Relaxed structures from a DFT study of these cases:
- the reaction Ni(CH3)* + Cl* + CH4(g) → Ni(CH3)2* + HCl(g) at the added Ni atom (originally bonded to 4 Cl) on NiCl2(10-14) with one added NiCl2 unit
- the reaction Ni(CH3)2* → Ni(CH3)2(g) at the added Ni atom (originally bonded to 4 Cl) on NiCl2(10-14) with one added NiCl2 unit
- the reaction Ni* + 2 Cl* → NiCl2(g) at the added Ni atom (originally bonded to 4 Cl) on NiCl2(10-14) with one added NiCl2 unit
- the reaction Ni* + 2 Cl* + 2 CH4(g) → Ni(CH3)2(g) + 2 HCl(g) at the added Ni atom (originally bonded to 4 Cl) on NiCl2(10-14) with one added NiCl2 unit
- the etch reaction NiCl2(s) + 2 CH4(g) → Ni(CH3)2(g) + 2 HCl(g) of bulk NiCl2 (R-3m)
- the added Ni atom (originally bonded to 4 Cl) carrying 1 CH3 (the surface has 1 Cl fewer) on NiCl2(10-14) with one added NiCl2 unit
- the added Ni atom (originally bonded to 4 Cl) carrying 2 CH3 (the surface has 2 Cl fewer) on NiCl2(10-14) with one added NiCl2 unit

They can include metastable forms and reference structures, such as a clean host or a free molecule. Learned potentials proposed many of the starting structures, and made any amorphous part.

A slab (C2Cl48H6Ni25, net moment 50 μB), relaxed in r2SCAN+rVV10 with the first 18 atoms held:
81
Lattice="12.4831 0 0 -4.6805 11.5724 0 0 0 30" pbc="T T F"
Cl 9.55 1.821 6
Cl 6.689 3.749 6
Cl 3.828 5.678 6
Cl 0.968 7.607 6
Cl -1.893 9.536 6
Cl 7.73 11.464 6
Cl 4.924 1.132 6.312
Cl 2.064 3.06 6.312
Cl -0.797 4.989 6.312
Cl 8.825 6.918 6.312
Cl 5.965 8.847 6.312
Cl 3.104 10.775 6.312
Ni 7.295 1.563 6.384
Ni 4.435 3.492 6.384
Ni 1.574 5.42 6.384
Ni -1.287 7.349 6.384
Ni 8.336 9.278 6.384
Ni 5.475 11.207 6.384
Ni 4.867 1.044 8.716
Cl 7.226 1.457 8.703
Ni 2.003 2.971 8.719
Cl 4.365 3.383 8.699
Ni -0.855 4.903 8.731
Cl 1.503 5.313 8.701
Ni 8.766 6.828 8.718
Cl -1.36 7.242 8.701
Cl 3.554 8.359 8.748
Ni 5.905 8.761 8.715
Cl 8.262 9.172 8.699
Cl 0.695 10.287 8.75
Ni 3.046 10.69 8.717
Cl 5.403 11.103 8.703
Cl 2.514 0.641 8.752
Cl -0.349 2.577 8.775
Cl 9.282 4.499 8.775
Cl 6.413 6.429 8.751
Ni 2.476 0.576 11.14
Cl 4.824 0.974 11.104
Cl 1.979 2.904 11.103
Cl -0.888 4.854 11.128
Ni 6.367 6.37 11.139
Cl 8.713 6.782 11.102
Ni 3.507 8.291 11.134
Cl 5.855 8.695 11.103
Ni 0.65 10.217 11.137
Cl 2.999 10.618 11.105
Cl 0.119 0.164 11.184
Ni -0.379 2.518 11.173
Cl 6.868 4.031 11.181
Ni 9.238 4.45 11.172
Cl 4.01 5.949 11.165
Cl 1.149 7.877 11.164
Cl -1.709 9.805 11.167
Cl 9.767 2.142 11.294
Ni 0.086 0.075 13.505
Ni 6.797 3.966 13.501
Ni 3.936 5.859 13.484
Ni 1.083 7.779 13.484
Cl 3.452 8.209 13.54
Ni -1.765 9.704 13.486
Cl 0.597 10.135 13.544
Cl 2.449 0.489 13.556
Cl -0.319 2.413 13.565
Cl 9.117 4.467 13.562
Cl 6.295 6.311 13.554
Ni 9.77 2.151 13.748
Cl 7.354 1.691 13.781
Cl 5.569 11.311 13.794
Cl 4.56 3.679 13.906
Cl 1.686 5.594 13.877
Cl -1.168 7.519 13.877
Cl 8.464 9.465 13.907
Ni 8.815 0.755 15.523
H 2.788 10.178 15.501
H 10.542 3.31 15.636
C 9.958 2.437 15.926
C 3.119 10.866 16.279
H 10.633 1.839 16.556
H 9.15 2.834 16.557
H 2.237 11.255 16.798
H 3.731 10.31 16.998

A slab (C2Cl48H6Ni25, net moment 48 μB), relaxed in r2SCAN+rVV10 with the first 18 atoms held:
81
Lattice="12.4831 0 0 -4.6805 11.5724 0 0 0 30" pbc="T T F"
Cl 9.55 1.821 6
Cl 6.689 3.749 6
Cl 3.828 5.678 6
Cl 0.968 7.607 6
Cl -1.893 9.536 6
Cl 7.73 11.464 6
Cl 4.924 1.132 6.312
Cl 2.064 3.06 6.312
Cl -0.797 4.989 6.312
Cl 8.825 6.918 6.312
Cl 5.965 8.847 6.312
Cl 3.104 10.775 6.312
Ni 7.295 1.563 6.384
Ni 4.435 3.492 6.384
Ni 1.574 5.42 6.384
Ni -1.287 7.349 6.384
Ni 8.336 9.278 6.384
Ni 5.475 11.207 6.384
Cl 2.518 0.645 8.749
Ni 4.865 1.044 8.716
Cl 7.22 1.456 8.7
Ni 2.002 2.973 8.722
Cl 4.36 3.387 8.704
Ni -0.858 4.901 8.725
Cl 1.499 5.312 8.706
Ni 8.765 6.828 8.722
Cl -1.359 7.239 8.705
Cl 3.555 8.356 8.737
Ni 5.905 8.754 8.714
Cl 8.264 9.165 8.701
Ni 3.044 10.686 8.708
Cl 5.401 11.095 8.702
Cl -0.347 2.575 8.754
Cl 9.275 4.504 8.757
Cl 6.413 6.425 8.767
Cl 0.694 10.285 8.751
Cl 0.119 0.149 11.122
Ni 2.469 0.57 11.136
Cl 4.816 0.976 11.109
Cl 9.718 2.093 11.135
Ni -0.407 2.485 11.142
Cl 1.945 2.897 11.121
Cl -0.908 4.82 11.127
Cl 8.721 6.759 11.119
Ni 3.519 8.305 11.118
Cl 5.868 8.692 11.106
Ni 0.647 10.218 11.138
Cl 2.994 10.631 11.099
Cl 6.867 4.021 11.186
Ni 9.224 4.428 11.151
Cl 4.014 5.973 11.213
Ni 6.374 6.362 11.161
Cl 1.177 7.883 11.195
Cl -1.703 9.799 11.16
Ni 0.069 0.009 13.444
Ni 9.622 1.987 13.468
Ni 6.806 3.908 13.516
Ni 3.981 5.842 13.537
Ni 1.062 7.8 13.519
Ni -1.781 9.691 13.484
Cl 2.408 0.475 13.551
Cl -0.503 2.322 13.574
Cl 9.163 4.336 13.567
Cl 6.323 6.286 13.589
Cl 3.491 8.314 13.592
Cl 0.585 10.15 13.55
Cl 5.519 11.252 13.638
Cl 4.562 3.655 13.915
Cl -1.176 7.524 13.926
Cl 8.447 9.421 13.884
Cl 7.409 1.708 13.966
Cl 1.747 5.662 13.989
Ni 4.254 10.044 15.129
H 6.301 9.074 15.758
H 2.115 10.26 15.953
C 5.555 9.546 16.404
C 2.944 9.723 16.435
H 2.716 8.662 16.534
H 5.923 10.487 16.818
H 5.228 8.879 17.195
H 3.159 10.157 17.41

A slab (C2Cl48H6Ni25, net moment 48 μB), relaxed in r2SCAN+rVV10 with the first 18 atoms held:
81
Lattice="12.4831 0 0 -4.6805 11.5724 0 0 0 30" pbc="T T F"
Cl 9.55 1.821 6
Cl 6.689 3.749 6
Cl 3.828 5.678 6
Cl 0.968 7.607 6
Cl -1.893 9.536 6
Cl 7.73 11.464 6
Cl 4.924 1.132 6.312
Cl 2.064 3.06 6.312
Cl -0.797 4.989 6.312
Cl 8.825 6.918 6.312
Cl 5.965 8.847 6.312
Cl 3.104 10.775 6.312
Ni 7.295 1.563 6.384
Ni 4.435 3.492 6.384
Ni 1.574 5.42 6.384
Ni -1.287 7.349 6.384
Ni 8.336 9.278 6.384
Ni 5.475 11.207 6.384
Ni 4.865 1.043 8.723
Cl 7.223 1.454 8.703
Ni 2.005 2.975 8.724
Cl 4.363 3.382 8.702
Ni -0.858 4.902 8.723
Cl 1.498 5.313 8.702
Cl 6.419 6.43 8.741
Ni 8.765 6.831 8.719
Cl -1.359 7.242 8.703
Cl 3.553 8.36 8.741
Ni 5.907 8.759 8.71
Cl 8.266 9.172 8.7
Ni 3.045 10.686 8.719
Cl 5.403 11.1 8.7
Cl 2.515 0.645 8.762
Cl -0.345 2.574 8.761
Cl 9.274 4.501 8.763
Cl 0.695 10.286 8.764
Cl 4.824 0.975 11.117
Cl 1.96 2.909 11.117
Cl -0.905 4.837 11.116
Cl 4.012 5.953 11.123
Ni 6.347 6.371 11.127
Cl 8.71 6.767 11.11
Ni 3.524 8.273 11.126
Cl 5.865 8.699 11.094
Cl 3.007 10.609 11.111
Cl 0.112 0.169 11.176
Ni 2.473 0.581 11.152
Cl 9.733 2.099 11.176
Ni -0.39 2.511 11.152
Cl 6.867 4.038 11.191
Ni 9.227 4.441 11.155
Cl 1.163 7.88 11.191
Cl -1.707 9.812 11.177
Ni 0.655 10.219 11.155
Ni 0.044 0.068 13.494
Ni 9.666 1.99 13.493
Ni 6.804 3.909 13.505
Ni 3.882 5.773 13.538
Ni 1.066 7.772 13.506
Ni -1.782 9.71 13.493
Cl 2.413 0.494 13.563
Cl -0.45 2.423 13.563
Cl 9.168 4.35 13.57
Cl 6.357 6.341 13.559
Cl 3.494 8.249 13.55
Cl 0.596 10.128 13.57
Cl 7.419 1.719 13.872
Cl 4.581 3.63 13.905
Cl 1.631 5.603 13.905
Cl -1.194 7.524 13.874
Cl 8.444 9.453 13.886
Cl 5.594 11.373 13.887
Ni 4.794 7.048 15.277
H 6.293 5.318 16.089
H 2.608 7.14 16.336
H 3.492 8.711 16.386
C 5.619 6.005 16.607
C 3.555 7.633 16.569
H 4.909 5.448 17.213
H 6.192 6.693 17.234
H 3.829 7.441 17.604

A slab (C2Cl48H6Ni25, net moment 48 μB), relaxed in r2SCAN+rVV10 with the first 18 atoms held:
81
Lattice="12.4831 0 0 -4.6805 11.5724 0 0 0 30" pbc="T T F"
Cl 9.55 1.821 6
Cl 6.689 3.749 6
Cl 3.828 5.678 6
Cl 0.968 7.607 6
Cl -1.893 9.536 6
Cl 7.73 11.464 6
Cl 4.924 1.132 6.312
Cl 2.064 3.06 6.312
Cl -0.797 4.989 6.312
Cl 8.825 6.918 6.312
Cl 5.965 8.847 6.312
Cl 3.104 10.775 6.312
Ni 7.295 1.563 6.384
Ni 4.435 3.492 6.384
Ni 1.574 5.42 6.384
Ni -1.287 7.349 6.384
Ni 8.336 9.278 6.384
Ni 5.475 11.207 6.384
Ni 4.863 1.04 8.72
Cl 7.218 1.449 8.702
Cl -0.333 2.58 8.747
Ni 2.009 2.974 8.718
Cl 4.367 3.382 8.702
Cl 9.276 4.519 8.743
Ni -0.853 4.906 8.72
Cl 1.508 5.317 8.701
Ni 8.765 6.835 8.719
Cl -1.357 7.249 8.701
Ni 5.903 8.755 8.72
Cl 8.261 9.172 8.703
Ni 3.042 10.683 8.72
Cl 5.4 11.092 8.703
Cl 2.515 0.64 8.76
Cl 6.411 6.429 8.762
Cl 3.55 8.353 8.759
Cl 0.691 10.281 8.759
Ni 2.464 0.573 11.15
Cl 4.816 0.969 11.115
Cl 9.755 2.13 11.087
Ni -0.388 2.512 11.139
Cl 1.968 2.9 11.11
Ni 9.234 4.441 11.137
Cl -0.894 4.85 11.109
Cl 8.714 6.768 11.111
Ni 3.506 8.284 11.148
Cl 5.853 8.685 11.116
Ni 0.645 10.215 11.148
Cl 2.994 10.612 11.112
Cl 0.104 0.155 11.181
Cl 6.868 4.013 11.184
Cl 4.009 5.943 11.179
Ni 6.37 6.356 11.15
Cl 1.148 7.874 11.175
Cl -1.713 9.803 11.18
Ni 0.031 0.071 13.503
Ni 9.717 2.068 13.452
Cl -0.424 2.402 13.545
Ni 6.82 3.906 13.506
Cl 9.156 4.369 13.542
Ni 3.945 5.832 13.497
Ni 1.074 7.762 13.491
Ni -1.791 9.704 13.497
Cl 2.411 0.488 13.563
Cl 6.311 6.27 13.564
Cl 3.447 8.194 13.562
Cl 0.588 10.125 13.563
Cl 7.424 1.641 13.844
Cl 5.502 11.343 13.815
Cl 4.573 3.646 13.903
Cl 1.69 5.577 13.879
Cl -1.183 7.517 13.879
Cl 8.43 9.466 13.91
Ni 9.192 1.195 15.54
H 11.369 0.372 16.249
H 8.293 3.365 16.195
C 10.658 1.061 16.713
C 8.387 2.415 16.727
H 7.396 1.98 16.899
H 11.118 2.034 16.882
H 10.314 0.65 17.665
H 8.902 2.573 17.672

A slab (C2Cl48H6Ni25, net moment 48 μB), relaxed in r2SCAN+rVV10 with the first 18 atoms held:
81
Lattice="12.4831 0 0 -4.6805 11.5724 0 0 0 30" pbc="T T F"
Cl 9.55 1.821 6
Cl 6.689 3.749 6
Cl 3.828 5.678 6
Cl 0.968 7.607 6
Cl -1.893 9.536 6
Cl 7.73 11.464 6
Cl 4.924 1.132 6.312
Cl 2.064 3.06 6.312
Cl -0.797 4.989 6.312
Cl 8.825 6.918 6.312
Cl 5.965 8.847 6.312
Cl 3.104 10.775 6.312
Ni 7.295 1.563 6.384
Ni 4.435 3.492 6.384
Ni 1.574 5.42 6.384
Ni -1.287 7.349 6.384
Ni 8.336 9.278 6.384
Ni 5.475 11.207 6.384
Ni 4.862 1.046 8.72
Cl 7.217 1.46 8.698
Ni 2.001 2.973 8.725
Cl 4.358 3.387 8.705
Ni -0.856 4.899 8.726
Cl 1.501 5.314 8.707
Ni 8.768 6.827 8.723
Cl -1.355 7.238 8.706
Cl 3.555 8.359 8.748
Ni 5.909 8.755 8.711
Cl 8.269 9.165 8.7
Ni 3.042 10.691 8.708
Cl 5.402 11.098 8.699
Cl 2.517 0.645 8.755
Cl -0.347 2.573 8.751
Cl 9.276 4.503 8.759
Cl 6.417 6.425 8.765
Cl 0.691 10.287 8.759
Cl 0.114 0.146 11.119
Ni 2.465 0.571 11.147
Cl 4.813 0.983 11.112
Cl 9.715 2.086 11.128
Ni -0.411 2.478 11.14
Cl 1.939 2.896 11.126
Cl -0.904 4.812 11.128
Cl 8.728 6.756 11.118
Ni 3.532 8.327 11.129
Cl 5.883 8.698 11.095
Ni 0.651 10.231 11.15
Cl 2.998 10.647 11.091
Cl 6.864 4.025 11.183
Ni 9.225 4.424 11.152
Cl 4.017 5.99 11.217
Ni 6.378 6.366 11.16
Cl 1.185 7.901 11.218
Cl -1.702 9.802 11.179
Ni -4.646 11.561 13.436
Ni 9.601 1.944 13.454
Ni 6.803 3.904 13.508
Ni 4.005 5.878 13.546
Ni 1.097 7.846 13.546
Ni -1.78 9.706 13.5
Cl 2.393 0.476 13.557
Cl -0.529 2.295 13.577
Cl 9.166 4.313 13.561
Cl 6.341 6.299 13.58
Cl 3.529 8.35 13.56
Cl 0.595 10.181 13.564
Cl 5.491 11.203 13.584
Cl 7.387 1.698 13.92
Cl 4.563 3.682 13.932
Cl -1.151 7.547 13.938
Cl 8.443 9.41 13.883
Cl 1.773 5.711 14.014
Ni 4.395 9.92 15.184
H 2.173 9.393 15.898
H 6.419 10.603 16.258
C 3.124 9.289 16.433
H 3.338 8.233 16.626
C 5.39 10.622 16.627
H 9.734 0.077 16.783
H 3.075 9.833 17.372
H 5.31 10.058 17.552

A slab (C2Cl48H6Ni25, net moment 48 μB), relaxed in r2SCAN+rVV10 with the first 18 atoms held:
81
Lattice="12.4831 0 0 -4.6805 11.5724 0 0 0 30" pbc="T T F"
Cl 9.55 1.821 6
Cl 6.689 3.749 6
Cl 3.828 5.678 6
Cl 0.968 7.607 6
Cl -1.893 9.536 6
Cl 7.73 11.464 6
Cl 4.924 1.132 6.312
Cl 2.064 3.06 6.312
Cl -0.797 4.989 6.312
Cl 8.825 6.918 6.312
Cl 5.965 8.847 6.312
Cl 3.104 10.775 6.312
Ni 7.295 1.563 6.384
Ni 4.435 3.492 6.384
Ni 1.574 5.42 6.384
Ni -1.287 7.349 6.384
Ni 8.336 9.278 6.384
Ni 5.475 11.207 6.384
Ni 4.861 1.044 8.722
Cl 7.218 1.453 8.702
Cl -0.344 2.572 8.74
Ni 2.003 2.972 8.718
Cl 4.361 3.385 8.703
Cl 9.275 4.504 8.74
Ni -0.858 4.901 8.711
Cl 1.5 5.316 8.7
Ni 8.766 6.829 8.72
Cl -1.358 7.243 8.7
Ni 5.907 8.757 8.722
Cl 8.267 9.17 8.703
Ni 3.044 10.688 8.725
Cl 5.403 11.094 8.702
Cl 2.513 0.641 8.761
Cl 6.416 6.429 8.761
Cl 3.553 8.36 8.763
Cl 0.695 10.287 8.762
Cl 4.813 0.98 11.116
Cl 9.735 2.092 11.12
Ni -0.416 2.512 11.126
Cl 1.947 2.908 11.108
Ni 9.248 4.414 11.129
Cl -0.899 4.841 11.097
Cl 8.727 6.753 11.111
Cl 5.865 8.69 11.116
Cl 2.999 10.624 11.119
Cl 0.108 0.176 11.193
Ni 2.465 0.582 11.154
Cl 6.892 4.023 11.19
Cl 4.019 5.953 11.176
Ni 6.378 6.362 11.153
Cl 1.155 7.882 11.178
Ni 3.515 8.296 11.153
Cl -1.707 9.812 11.179
Ni 0.651 10.225 11.152
Ni 0.043 0.048 13.508
Ni 9.607 1.906 13.533
Ni 6.79 3.912 13.5
Ni 3.942 5.85 13.494
Ni 1.087 7.782 13.494
Ni -1.774 9.705 13.496
Cl 2.406 0.493 13.572
Cl -0.415 2.479 13.554
Cl 9.216 4.396 13.565
Cl 6.317 6.269 13.57
Cl 3.457 8.208 13.563
Cl 0.592 10.138 13.565
Cl 7.352 1.737 13.876
Cl 4.529 3.664 13.877
Cl 1.685 5.594 13.884
Cl -1.166 7.515 13.888
Cl 8.462 9.431 13.875
Cl 5.626 11.338 13.917
Ni 10.479 3.183 15.286
H -0.261 1.74 16.148
H 8.227 3.441 16.15
C 11.33 2.163 16.618
C 9.203 3.707 16.564
H 9.327 4.795 16.601
H 10.671 1.37 16.969
H -0.867 2.809 17.449
H 9.312 3.279 17.557

A slab (C2Cl48H6Ni25, net moment 48 μB), relaxed in r2SCAN+rVV10 with the first 18 atoms held:
81
Lattice="12.4831 0 0 -4.6805 11.5724 0 0 0 30" pbc="T T F"
Cl 9.55 1.821 6
Cl 6.689 3.749 6
Cl 3.828 5.678 6
Cl 0.968 7.607 6
Cl -1.893 9.536 6
Cl 7.73 11.464 6
Cl 4.924 1.132 6.312
Cl 2.064 3.06 6.312
Cl -0.797 4.989 6.312
Cl 8.825 6.918 6.312
Cl 5.965 8.847 6.312
Cl 3.104 10.775 6.312
Ni 7.295 1.563 6.384
Ni 4.435 3.492 6.384
Ni 1.574 5.42 6.384
Ni -1.287 7.349 6.384
Ni 8.336 9.278 6.384
Ni 5.475 11.207 6.384
Ni 4.863 1.039 8.72
Cl 7.218 1.45 8.702
Cl -0.333 2.578 8.743
Ni 2.007 2.973 8.718
Cl 4.366 3.38 8.702
Cl 9.277 4.516 8.745
Ni -0.854 4.905 8.72
Cl 1.506 5.315 8.701
Ni 8.765 6.833 8.72
Cl -1.359 7.247 8.701
Ni 5.902 8.755 8.72
Cl 8.259 9.171 8.702
Ni 3.042 10.683 8.72
Cl 5.4 11.094 8.702
Cl 2.513 0.639 8.76
Cl 6.414 6.425 8.76
Cl 3.551 8.353 8.758
Cl 0.69 10.282 8.759
Ni 2.462 0.573 11.149
Cl 4.815 0.968 11.116
Cl 9.756 2.128 11.087
Ni -0.387 2.511 11.136
Cl 1.966 2.9 11.11
Ni 9.235 4.439 11.141
Cl -0.894 4.847 11.11
Cl 8.713 6.767 11.113
Ni 3.506 8.284 11.148
Cl 5.854 8.684 11.115
Ni 0.644 10.214 11.149
Cl 2.994 10.612 11.113
Cl 0.103 0.158 11.182
Cl 6.871 4.011 11.183
Cl 4.011 5.941 11.179
Ni 6.369 6.355 11.15
Cl 1.147 7.874 11.174
Cl -1.716 9.804 11.18
Ni 0.027 0.073 13.504
Ni 9.716 2.066 13.455
Cl -0.424 2.41 13.542
Ni 6.818 3.91 13.504
Ni 3.945 5.836 13.496
Ni 1.073 7.763 13.489
Ni -1.793 9.703 13.497
Cl 2.408 0.487 13.564
Cl 9.151 4.361 13.551
Cl 6.312 6.273 13.564
Cl 3.447 8.198 13.563
Cl 0.585 10.124 13.563
Cl 7.414 1.636 13.827
Cl 5.503 11.355 13.822
Cl 4.574 3.648 13.905
Cl 1.69 5.578 13.881
Cl -1.184 7.516 13.879
Cl 8.428 9.466 13.904
Ni 9.117 1.239 15.544
H 7.639 3.057 16.213
H 11.412 1.527 16.326
C 10.563 0.962 16.721
C 8.456 2.544 16.727
H 6.077 11.46 16.661
H 9.223 3.254 17.03
H 8.067 2.025 17.608
H 10.377 1.259 17.751
